Relaxed structures from a DFT study of an O vacancy near the interface of orthorhombic Hf0.5Zr0.5O2(100) on amorphous SiO2

They can include metastable forms and reference structures, such as a clean host or a free molecule. Learned potentials proposed many of the starting structures, and made any amorphous part.

A periodic cell (Hf25O173Si37Zr25, charge +1, net moment 1 μB), relaxed in r2SCAN:
260
Lattice="11.3069 0 0 0.0483 11.343 0 0 0 25.8547" pbc="T T T"
O 2.959 5.985 0.028
O 5.045 7.603 0.137
O 9.749 7.93 0.084
O 6.737 1.068 0.226
O 7.333 8.888 0.157
O 11.218 10.138 0.185
O 9.337 1.903 0.254
O 4.922 4.179 0.335
O 0.441 6.746 0.263
O 2.508 10.786 0.279
Hf 1.216 4.906 0.8
Hf 3.59 9.116 0.807
Zr 9.147 4.159 0.939
Zr 2.416 1.493 1.244
Hf 5.934 2.841 1.28
Zr 4.59 5.83 1.313
Hf 8.165 7.402 1.339
Zr 6.713 10.63 1.306
Hf 10.367 0.534 1.398
Zr 11.298 8.415 1.403
O 6.559 6.222 1.847
O 8.674 10.824 1.781
O 10.986 3.911 1.888
O 1.938 8.702 1.908
O 7.604 3.388 2.396
O 5.08 10.163 2.392
O 0.665 1.107 2.482
O 2.078 3.188 2.494
O 2.861 5.551 2.482
O 8.863 5.629 2.568
O 4.168 7.804 2.569
O 9.667 7.994 2.605
O 6.273 1.168 2.737
O 7.307 8.847 2.819
O 10.932 10.209 2.752
O 2.831 0.126 2.877
O 5.17 4.181 2.914
O 0.541 6.698 2.921
O 9.675 1.743 3.047
Zr 0.162 2.893 3.617
Zr 7.013 5.173 3.635
Zr 2.386 7.423 3.607
Zr 9.156 9.756 3.741
Zr 4.596 0.601 3.788
Hf 5.58 8.63 3.924
Hf 7.882 1.881 4.001
Hf 3.358 4.142 3.98
Hf 10.203 6.397 4.042
Hf 1.166 10.981 3.995
O 5.795 6.605 4.445
O 10.32 4.348 4.52
O 1.317 8.959 4.528
O 7.99 11.192 4.49
O 3.606 2.162 4.561
O 0.477 1.338 5.046
O 7.238 3.606 5.028
O 2.723 5.881 5.045
O 5.034 10.368 5.027
O 9.536 8.162 5.078
O 1.625 3.62 5.215
O 8.402 5.893 5.218
O 3.896 8.15 5.225
O 10.663 10.46 5.278
O 6.138 1.339 5.378
O 6.968 8.875 5.592
O 2.542 11.203 5.618
O 9.142 2.086 5.714
O 4.666 4.359 5.693
O 0.168 6.615 5.699
Zr 2.285 1.897 6.301
Zr 9.064 4.142 6.304
Zr 4.542 6.408 6.27
Zr 0.04 8.71 6.28
Zr 6.83 10.933 6.321
Hf 10.327 0.714 6.633
Hf 1.316 5.206 6.643
Hf 8.078 7.495 6.607
Hf 3.599 9.74 6.618
Hf 5.795 2.959 6.664
O 6.391 6.315 7.106
O 1.889 8.642 7.131
O 4.098 1.827 7.224
O 10.91 4.042 7.156
O 8.657 10.903 7.159
O 0.808 1.188 7.597
O 9.862 8.018 7.645
O 5.357 10.293 7.649
O 7.577 3.494 7.7
O 3.095 5.734 7.653
O 8.746 5.752 7.838
O 11.002 10.288 7.832
O 1.957 3.467 7.937
O 4.242 8.045 7.852
O 6.495 1.215 7.995
O 0.718 6.325 8.332
O 7.469 8.658 8.29
O 3.024 10.888 8.349
O 9.731 1.824 8.408
O 5.198 4.034 8.415
Zr 6.912 5.28 8.924
Zr 2.478 7.484 8.887
Zr 9.192 9.8 8.902
Zr 4.72 0.702 8.983
Zr 0.154 2.951 8.968
Hf 10.182 6.483 9.186
Hf 1.19 10.887 9.156
Hf 5.663 8.763 9.3
Hf 7.898 1.986 9.362
Hf 3.393 4.088 9.372
O 1.178 8.826 9.638
O 5.671 6.674 9.681
O 10.281 4.417 9.818
O 3.499 2.028 10.003
O 8.252 11.336 9.961
O 0.601 1.276 10.115
O 9.578 8.217 10.231
O 2.705 5.878 10.254
O 5.119 10.517 10.262
O 7.277 3.76 10.406
O 8.385 6.037 10.402
O 10.685 10.444 10.371
O 3.867 8.259 10.543
O 6.16 1.512 10.647
O 1.574 3.604 10.642
O 7.004 9.004 10.925
O 11.29 6.605 11.015
O 9.142 2.26 11.145
O 4.64 4.35 11.059
O 2.225 10.886 11.123
Zr 2.152 1.601 11.541
Zr 9.018 4.336 11.505
Zr 4.432 6.459 11.465
Zr 0.124 8.727 11.453
Hf 9.981 0.47 11.688
Zr 6.721 11.011 11.697
Hf 8.222 7.619 11.846
Hf 1.204 5.327 11.874
Hf 5.88 3.094 12.139
O 6.368 6.433 12.159
O 1.821 8.271 12.28
Hf 3.337 9.566 12.323
O 10.847 4.043 12.528
O 0.249 1.534 12.622
O 8.45 11.16 12.598
O 2.988 5.852 12.849
O 9.887 8.235 12.882
O 3.454 1.006 12.974
O 8.767 5.867 12.997
O 10.971 10.382 12.955
O 5.163 10.421 13.096
O 6.062 1.311 13.161
O 7.438 3.865 13.23
O 4.602 7.797 13.193
O 1.881 3.308 13.291
Si 0.261 2.923 13.433
O 7.275 8.357 13.523
O 4.513 3.457 13.596
Si 6.097 7.297 13.58
Si 4.776 0.529 13.805
O 0.782 5.896 13.799
Si 10.345 9.32 14.028
Si 7.813 5.203 14.159
O 2.697 9.902 14.183
Si 2.265 6.158 14.349
Si 3.146 3.533 14.418
O 6.498 6.086 14.627
O 0.316 8.751 14.819
O 11.026 2.71 14.887
O 9.211 9.615 15.136
O 2.872 4.915 15.198
O 2.542 7.478 15.208
Si 1.88 8.963 15.202
O 4.723 0.654 15.429
O 2.857 2.368 15.506
O 8.713 4.98 15.474
O 0.382 0.295 15.979
Si 11.088 1.772 16.205
Si 4.077 1.807 16.408
O 9.559 7.339 16.443
O 9.544 1.575 16.628
O 5.076 3.087 16.59
Si 9.244 8.929 16.621
Si 9.441 5.751 16.719
O 1.796 9.571 16.72
O 10.84 5.005 17.059
Si 0.553 10.511 17.168
O 0.596 2.632 17.302
O 7.516 2.983 17.427
O 7.813 9.109 17.398
O 10.465 9.683 17.398
Si 6.046 3.482 17.825
O 3.63 1.361 17.91
Si 8.77 2.127 17.929
Si 11.145 3.804 18.125
O 8.634 5.511 18.077
O 6.089 5.065 18.192
O 0.772 0.019 18.526
O 9.808 3.086 18.737
O 8.249 0.861 18.766
Si 7.145 8.851 18.872
Si 7.353 5.737 18.995
O 5.555 2.621 19.107
O 5.536 9.031 19.144
O 0.765 4.306 19.323
O 7.347 7.311 19.27
Si 4.221 1.751 19.394
O 1.517 6.817 19.723
O 7.906 9.842 19.895
O 0.711 9.301 19.962
Si 0.404 10.873 20.014
Si 8.599 11.285 20.053
O 4.603 0.398 20.17
O 10.163 11.114 20.293
O 7.511 4.973 20.404
Si 1.235 5.373 20.408
O 3.314 2.56 20.485
O 3.209 8.721 20.484
Si 1.683 8.19 20.566
Si 4.822 8.741 20.588
O 2.593 4.934 21.14
O 1.149 0.31 21.178
O 5.105 4.3 21.236
O 7.984 0.719 21.327
O 5.325 7.356 21.27
Si 3.623 3.779 21.542
O 0.132 5.57 21.588
Si 4.731 0.028 21.747
Si 6.633 4.521 21.677
O 5.287 9.851 21.682
O 1.116 7.946 22.077
O 7.279 3.159 22.233
Si 7.245 1.57 22.438
O 3.346 0.073 22.543
O 5.725 1.031 22.535
Si 1.788 0.435 22.645
O 6.599 5.681 22.814
Si 0.454 6.628 22.777
Si 5.57 6.93 22.812
O 3.561 3.469 23.143
O 1.627 1.897 23.306
O 4.16 6.59 23.514
O 10.437 6.811 23.68
O 6.258 8.142 23.67
O 1.147 10.752 23.713
O 8.059 1.316 23.822
O 1.636 6.122 23.754
Si 2.674 2.707 24.281
Si 2.886 6.837 24.49
O 2.738 8.375 24.981
Si 5.971 8.643 25.151
O 3.479 1.775 25.345
Si 7.929 1.879 25.299
Si 10.237 6.435 25.258
Si 1.108 10.956 25.301
O 1.842 3.581 25.388
O 10.679 4.786 25.477
O 7.441 3.393 25.629
O 5.253 10.055 25.554
O 0.65 1.106 25.846
O 8.639 5.896 25.789

A periodic cell (Hf25O173Si37Zr25, charge -1, net moment 1 μB), relaxed in r2SCAN:
260
Lattice="11.3069 0 0 0.0483 11.343 0 0 0 25.8547" pbc="T T T"
O 2.972 5.995 0.027
O 5.049 7.628 0.145
O 9.765 7.97 0.066
O 6.697 1.19 0.193
O 7.329 8.919 0.182
O 11.242 10.143 0.18
O 9.308 1.89 0.291
O 0.441 6.742 0.257
O 2.523 10.792 0.279
O 4.954 4.154 0.356
Hf 1.19 4.895 0.841
Hf 3.616 9.139 0.838
Zr 9.086 4.172 0.903
Zr 2.548 1.437 1.335
Zr 4.606 5.825 1.31
Hf 8.172 7.444 1.348
Zr 6.688 10.742 1.269
Hf 10.389 0.542 1.397
Hf 5.731 2.736 1.406
Zr 11.312 8.43 1.38
O 6.566 6.27 1.846
O 8.689 10.797 1.763
O 10.934 3.882 1.872
O 1.954 8.642 1.881
O 7.537 3.352 2.391
O 2.856 5.511 2.449
O 5.114 10.065 2.359
O 0.705 1.08 2.503
O 1.983 3.209 2.504
O 8.849 5.627 2.573
O 4.172 7.758 2.593
O 9.713 7.974 2.596
O 10.945 10.197 2.748
O 6.469 0.997 2.751
O 0.551 6.614 2.909
O 7.357 8.806 2.9
O 2.87 11.31 2.925
O 5.182 4.316 2.951
O 9.692 1.719 3.064
Zr 4.614 0.648 3.634
Zr 0.149 2.878 3.597
Zr 7.02 5.179 3.61
Zr 2.385 7.368 3.591
Zr 9.148 9.756 3.709
Hf 3.357 4.043 3.918
Hf 5.58 8.635 3.925
Hf 7.897 1.889 3.997
Hf 10.203 6.384 4.027
Hf 1.156 10.958 4.011
O 10.306 4.338 4.529
O 5.828 6.614 4.489
O 1.292 8.902 4.509
O 3.499 2.074 4.589
O 8.067 11.197 4.563
O 7.252 3.62 5.041
O 2.741 5.835 5.019
O 5.023 10.371 5.018
O 0.451 1.328 5.063
O 9.534 8.15 5.07
O 1.608 3.605 5.232
O 8.412 5.894 5.232
O 3.888 8.127 5.23
O 6.137 1.359 5.347
O 10.666 10.434 5.293
O 6.959 8.887 5.635
O 9.143 2.091 5.746
O 4.653 4.308 5.693
O 0.172 6.592 5.699
O 2.445 11.14 5.703
Zr 4.547 6.37 6.229
Zr 2.272 1.868 6.296
Zr 9.066 4.142 6.292
Zr 0.047 8.688 6.258
Zr 6.811 10.944 6.281
Hf 10.316 0.691 6.617
Hf 1.324 5.181 6.618
Hf 8.074 7.49 6.587
Hf 3.614 9.728 6.589
Hf 5.802 2.946 6.652
O 6.387 6.294 7.117
O 1.893 8.613 7.13
O 4.098 1.813 7.235
O 10.911 4.037 7.174
O 8.636 10.896 7.191
O 0.777 1.177 7.619
O 3.094 5.714 7.648
O 9.856 8.008 7.641
O 7.576 3.489 7.717
O 5.362 10.286 7.659
O 8.746 5.743 7.847
O 11.001 10.264 7.835
O 4.246 8.032 7.857
O 6.493 1.208 7.995
O 1.955 3.447 7.95
O 0.718 6.317 8.334
O 7.472 8.622 8.324
O 9.723 1.815 8.432
O 5.199 4.029 8.426
O 3.027 10.873 8.371
Zr 6.91 5.279 8.909
Zr 2.474 7.475 8.858
Zr 9.185 9.791 8.886
Zr 4.71 0.689 8.966
Zr 0.144 2.938 8.956
Hf 1.182 10.884 9.138
Hf 10.182 6.479 9.17
Hf 5.659 8.758 9.285
Hf 7.89 1.984 9.351
Hf 3.391 4.084 9.351
O 1.187 8.821 9.646
O 5.666 6.668 9.694
O 10.281 4.414 9.828
O 3.5 2.022 10.01
O 8.256 11.334 9.986
O 0.6 1.265 10.127
O 9.582 8.209 10.236
O 2.708 5.871 10.252
O 5.122 10.51 10.27
O 7.271 3.757 10.419
O 8.382 6.035 10.406
O 10.682 10.437 10.367
O 3.864 8.255 10.558
O 6.158 1.509 10.652
O 1.569 3.598 10.65
O 6.999 9 10.945
O 11.294 6.603 11.015
O 4.632 4.34 11.068
O 2.23 10.882 11.132
O 9.137 2.262 11.155
Zr 0.125 8.724 11.438
Zr 2.151 1.6 11.53
Zr 9.02 4.334 11.495
Zr 4.438 6.452 11.456
Hf 9.968 0.468 11.674
Zr 6.726 11.01 11.688
Hf 8.222 7.615 11.836
Hf 1.206 5.322 11.858
Hf 5.884 3.092 12.123
O 6.374 6.418 12.166
O 1.813 8.278 12.3
Hf 3.339 9.557 12.299
O 10.847 4.046 12.532
O 0.24 1.532 12.628
O 8.45 11.159 12.612
O 2.983 5.854 12.845
O 9.887 8.232 12.884
O 3.449 1.026 12.985
O 8.772 5.863 13.002
O 10.971 10.385 12.951
O 5.153 10.423 13.095
O 6.061 1.312 13.164
O 7.438 3.856 13.241
O 4.607 7.782 13.203
O 1.881 3.308 13.297
Si 0.262 2.923 13.426
O 7.281 8.341 13.536
O 4.523 3.465 13.606
Si 6.102 7.285 13.58
Si 4.771 0.531 13.797
O 0.777 5.897 13.796
Si 10.342 9.324 14.016
Si 7.815 5.197 14.153
O 2.705 9.904 14.182
Si 2.259 6.162 14.337
Si 3.151 3.541 14.411
O 6.502 6.076 14.637
O 0.308 8.768 14.83
O 11.033 2.724 14.89
O 9.21 9.618 15.134
O 2.871 4.923 15.194
O 2.527 7.48 15.211
Si 1.879 8.972 15.191
O 4.724 0.656 15.428
O 2.866 2.386 15.516
O 8.717 4.981 15.477
O 0.392 0.308 15.975
Si 11.103 1.786 16.202
Si 4.087 1.811 16.403
O 9.558 7.344 16.457
O 9.562 1.583 16.639
O 5.099 3.081 16.596
Si 9.247 8.937 16.616
Si 9.443 5.752 16.717
O 1.798 9.581 16.716
O 10.847 5.014 17.064
Si 0.556 10.522 17.163
O 0.61 2.646 17.302
O 7.535 2.976 17.448
O 7.816 9.118 17.399
O 10.465 9.695 17.395
Si 6.061 3.472 17.834
O 3.64 1.367 17.909
Si 8.794 2.127 17.945
Si 11.161 3.816 18.129
O 8.642 5.503 18.079
O 6.099 5.056 18.201
O 0.759 0.048 18.516
O 9.83 3.091 18.749
O 8.287 0.856 18.784
Si 7.153 8.85 18.875
Si 7.364 5.732 19.002
O 5.572 2.607 19.112
O 5.548 9.025 19.161
O 0.78 4.32 19.325
O 7.362 7.308 19.258
Si 4.229 1.748 19.397
O 1.538 6.822 19.723
O 0.776 9.319 19.903
O 7.92 9.835 19.898
Si 0.431 10.881 20.01
Si 8.623 11.273 20.071
O 4.602 0.389 20.165
O 10.185 11.075 20.306
O 7.525 4.978 20.412
Si 1.258 5.382 20.418
O 3.328 2.564 20.482
O 3.234 8.702 20.517
Si 1.697 8.197 20.566
Si 4.846 8.735 20.617
O 2.627 4.939 21.121
O 1.167 0.312 21.177
O 5.13 4.284 21.242
O 8.008 0.701 21.342
O 5.371 7.36 21.292
Si 3.641 3.778 21.555
O 0.157 5.581 21.593
Si 6.655 4.512 21.692
O 5.307 9.862 21.692
Si 4.74 0.037 21.751
O 1.064 7.986 22.047
O 7.318 3.146 22.21
O 3.355 0.088 22.537
O 5.739 1.049 22.512
Si 7.271 1.561 22.456
Si 1.796 0.454 22.658
O 6.623 5.672 22.823
Si 0.457 6.655 22.784
Si 5.601 6.929 22.844
O 3.563 3.472 23.143
O 1.628 1.924 23.287
O 4.186 6.59 23.524
O 1.671 6.182 23.718
O 10.439 6.821 23.677
O 6.294 8.138 23.691
O 1.164 10.775 23.722
O 8.065 1.294 23.836
Si 2.646 2.745 24.3
Si 2.91 6.862 24.509
O 2.77 8.402 24.974
Si 5.981 8.667 25.167
Si 7.928 1.957 25.29
O 1.804 3.682 25.317
Si 10.228 6.453 25.267
Si 1.12 10.997 25.318
O 3.453 1.823 25.357
O 7.58 3.506 25.468
O 10.641 4.805 25.479
O 5.25 10.082 25.504
O 0.632 1.126 25.848
O 8.627 5.963 25.79

A periodic cell (Hf25O173Si37Zr25, charge -2), relaxed in r2SCAN:
260
Lattice="11.3069 0 0 0.0483 11.343 0 0 0 25.8547" pbc="T T T"
O 0.616 1.176 0.005
O 2.967 6.024 0.039
O 9.754 8.018 0.027
O 11.193 10.202 0.137
O 6.669 1.323 0.156
O 5.025 7.666 0.166
O 7.296 8.963 0.237
O 9.28 1.896 0.305
O 0.427 6.772 0.258
O 2.479 10.8 0.261
O 4.965 4.148 0.361
Zr 9.086 4.189 0.888
Hf 1.177 4.926 0.885
Hf 3.606 9.186 0.874
Zr 6.634 10.867 1.203
Zr 2.57 1.42 1.343
Zr 4.621 5.832 1.302
Zr 11.309 8.504 1.314
Hf 10.364 0.57 1.42
Hf 8.187 7.478 1.361
Hf 5.657 2.732 1.492
O 6.582 6.291 1.828
O 8.661 10.802 1.774
O 10.92 3.847 1.858
O 1.941 8.587 1.855
O 7.541 3.356 2.385
O 2.893 5.468 2.44
O 5.199 10.012 2.362
O 0.722 1.066 2.515
O 1.955 3.202 2.486
O 8.862 5.642 2.57
O 4.162 7.756 2.617
O 9.791 7.967 2.572
O 10.944 10.209 2.727
O 6.514 0.99 2.752
O 0.586 6.455 2.907
O 2.873 11.199 2.896
O 5.215 4.387 2.951
O 7.427 8.676 3.01
O 9.696 1.709 3.084
Zr 4.617 0.621 3.559
Zr 0.158 2.872 3.597
Zr 7.044 5.193 3.591
Zr 2.38 7.305 3.583
Zr 9.141 9.748 3.696
Hf 3.409 3.916 3.855
Hf 5.591 8.618 3.936
Hf 7.891 1.896 4
Hf 10.224 6.373 4.013
Hf 1.159 10.937 4.005
O 10.298 4.32 4.528
O 5.839 6.599 4.512
O 1.262 8.852 4.477
O 3.418 1.962 4.588
O 8.075 11.187 4.577
O 7.256 3.629 5.045
O 2.75 5.817 5.03
O 5.019 10.366 5.026
O 0.439 1.311 5.068
O 9.539 8.136 5.064
O 1.617 3.583 5.225
O 8.428 5.888 5.233
O 3.896 8.108 5.241
O 6.142 1.358 5.34
O 10.667 10.416 5.286
O 4.638 4.25 5.68
O 0.173 6.57 5.703
O 6.946 8.882 5.676
O 2.397 11.081 5.728
O 9.135 2.081 5.762
Zr 4.542 6.334 6.201
Zr 0.05 8.669 6.24
Zr 2.263 1.841 6.295
Zr 9.071 4.135 6.284
Zr 6.803 10.94 6.271
Hf 10.312 0.671 6.604
Hf 5.809 2.929 6.647
Hf 1.344 5.157 6.595
Hf 8.075 7.475 6.576
Hf 3.621 9.707 6.581
O 6.386 6.266 7.12
O 1.894 8.581 7.124
O 4.102 1.788 7.232
O 10.917 4.017 7.171
O 8.63 10.88 7.2
O 0.762 1.159 7.626
O 9.855 7.996 7.639
O 7.581 3.477 7.727
O 3.103 5.686 7.658
O 5.364 10.273 7.67
O 8.751 5.73 7.848
O 11.002 10.244 7.83
O 4.246 8.017 7.866
O 6.495 1.194 7.999
O 1.958 3.425 7.95
O 0.723 6.296 8.335
O 7.477 8.594 8.345
O 9.721 1.8 8.442
O 5.201 4.011 8.432
O 3.026 10.859 8.378
Zr 2.471 7.459 8.845
Zr 0.141 2.926 8.945
Zr 6.91 5.271 8.899
Zr 9.184 9.777 8.877
Zr 4.706 0.675 8.958
Hf 1.177 10.875 9.128
Hf 10.187 6.47 9.16
Hf 7.889 1.976 9.347
Hf 3.39 4.079 9.338
Hf 5.657 8.748 9.28
O 1.192 8.81 9.649
O 5.664 6.655 9.702
O 10.28 4.404 9.827
O 3.5 2.011 10.011
O 8.259 11.324 9.997
O 0.603 1.254 10.129
O 9.586 8.197 10.239
O 2.71 5.862 10.256
O 5.124 10.499 10.276
O 7.268 3.749 10.427
O 8.383 6.027 10.405
O 10.683 10.427 10.364
O 1.567 3.59 10.649
O 3.865 8.246 10.572
O 6.158 1.5 10.658
O 11.298 6.595 11.013
O 6.996 8.991 10.959
O 4.628 4.329 11.073
O 2.234 10.874 11.138
O 9.136 2.257 11.16
Zr 0.125 8.716 11.431
Zr 2.153 1.593 11.52
Zr 9.022 4.327 11.489
Zr 4.442 6.441 11.455
Hf 9.962 0.461 11.665
Zr 6.726 11.002 11.686
Hf 1.211 5.315 11.85
Hf 8.223 7.605 11.83
Hf 5.886 3.085 12.115
O 6.379 6.405 12.172
O 1.807 8.276 12.313
Hf 3.339 9.547 12.291
O 10.849 4.043 12.527
O 0.237 1.526 12.629
O 8.45 11.155 12.619
O 2.98 5.853 12.847
O 9.886 8.226 12.885
O 10.969 10.382 12.948
O 3.445 1.033 12.992
O 8.776 5.854 13.004
O 5.146 10.419 13.099
O 6.059 1.307 13.17
O 7.44 3.845 13.246
O 4.61 7.769 13.212
O 1.884 3.307 13.295
Si 0.265 2.921 13.417
O 7.286 8.327 13.545
O 4.53 3.468 13.614
Si 6.106 7.273 13.583
Si 4.766 0.529 13.796
O 0.772 5.894 13.794
Si 10.337 9.323 14.01
Si 7.817 5.188 14.15
O 2.705 9.902 14.187
Si 2.252 6.165 14.334
Si 3.153 3.546 14.406
O 6.506 6.065 14.642
O 0.298 8.775 14.839
O 11.042 2.737 14.886
O 9.202 9.619 15.129
O 2.868 4.926 15.193
O 2.512 7.48 15.218
Si 1.872 8.976 15.19
O 4.718 0.654 15.432
O 2.868 2.396 15.521
O 8.719 4.977 15.481
O 0.387 0.318 15.967
Si 11.11 1.801 16.195
Si 4.087 1.813 16.404
O 9.54 7.348 16.467
O 9.569 1.603 16.634
O 5.11 3.073 16.603
Si 9.234 8.943 16.611
Si 9.436 5.753 16.719
O 1.785 9.592 16.719
O 10.846 5.027 17.07
Si 0.54 10.533 17.157
O 0.617 2.661 17.297
O 7.802 9.134 17.396
O 10.451 9.703 17.392
O 7.542 2.966 17.473
Si 6.066 3.462 17.846
O 3.634 1.377 17.913
Si 8.813 2.127 17.954
Si 11.171 3.828 18.13
O 8.639 5.494 18.082
O 6.098 5.046 18.211
O 0.717 0.079 18.505
O 8.333 0.841 18.785
O 9.846 3.095 18.756
Si 7.147 8.857 18.874
Si 7.362 5.731 19.005
O 5.574 2.596 19.121
O 7.35 7.31 19.233
O 5.547 9.039 19.186
O 0.791 4.335 19.323
Si 4.22 1.753 19.404
O 1.533 6.841 19.719
O 0.836 9.358 19.877
O 7.929 9.828 19.898
Si 0.438 10.905 20.008
Si 8.637 11.262 20.082
O 4.579 0.391 20.172
O 10.192 11.043 20.345
O 7.528 5.002 20.424
Si 1.268 5.399 20.418
O 3.329 2.583 20.486
Si 1.702 8.211 20.569
O 3.25 8.68 20.555
Si 4.86 8.744 20.651
O 2.647 4.965 21.104
O 1.173 0.364 21.157
O 5.14 4.292 21.247
O 7.997 0.698 21.334
O 5.414 7.382 21.324
Si 3.646 3.799 21.561
O 0.173 5.589 21.598
Si 6.662 4.523 21.706
O 5.298 9.885 21.719
Si 4.724 0.059 21.764
O 1.02 8.017 22.027
O 7.333 3.149 22.191
O 3.338 0.129 22.542
O 5.734 1.075 22.502
Si 7.273 1.567 22.454
Si 1.78 0.513 22.65
O 6.629 5.673 22.844
Si 0.456 6.676 22.787
Si 5.621 6.942 22.881
O 3.555 3.502 23.145
O 1.605 1.985 23.267
O 4.198 6.616 23.544
O 1.69 6.235 23.703
O 10.435 6.827 23.671
O 6.32 8.142 23.732
O 1.131 10.839 23.705
O 8.066 1.29 23.828
Si 2.612 2.799 24.307
Si 2.915 6.9 24.531
O 2.769 8.439 24.983
Si 5.969 8.695 25.197
O 3.4 1.851 25.35
Si 7.934 2.026 25.257
O 7.702 3.595 25.326
O 1.784 3.759 25.3
Si 10.22 6.481 25.271
Si 1.087 11.058 25.304
O 10.64 4.837 25.49
O 5.222 10.114 25.469
O 8.632 6.005 25.801
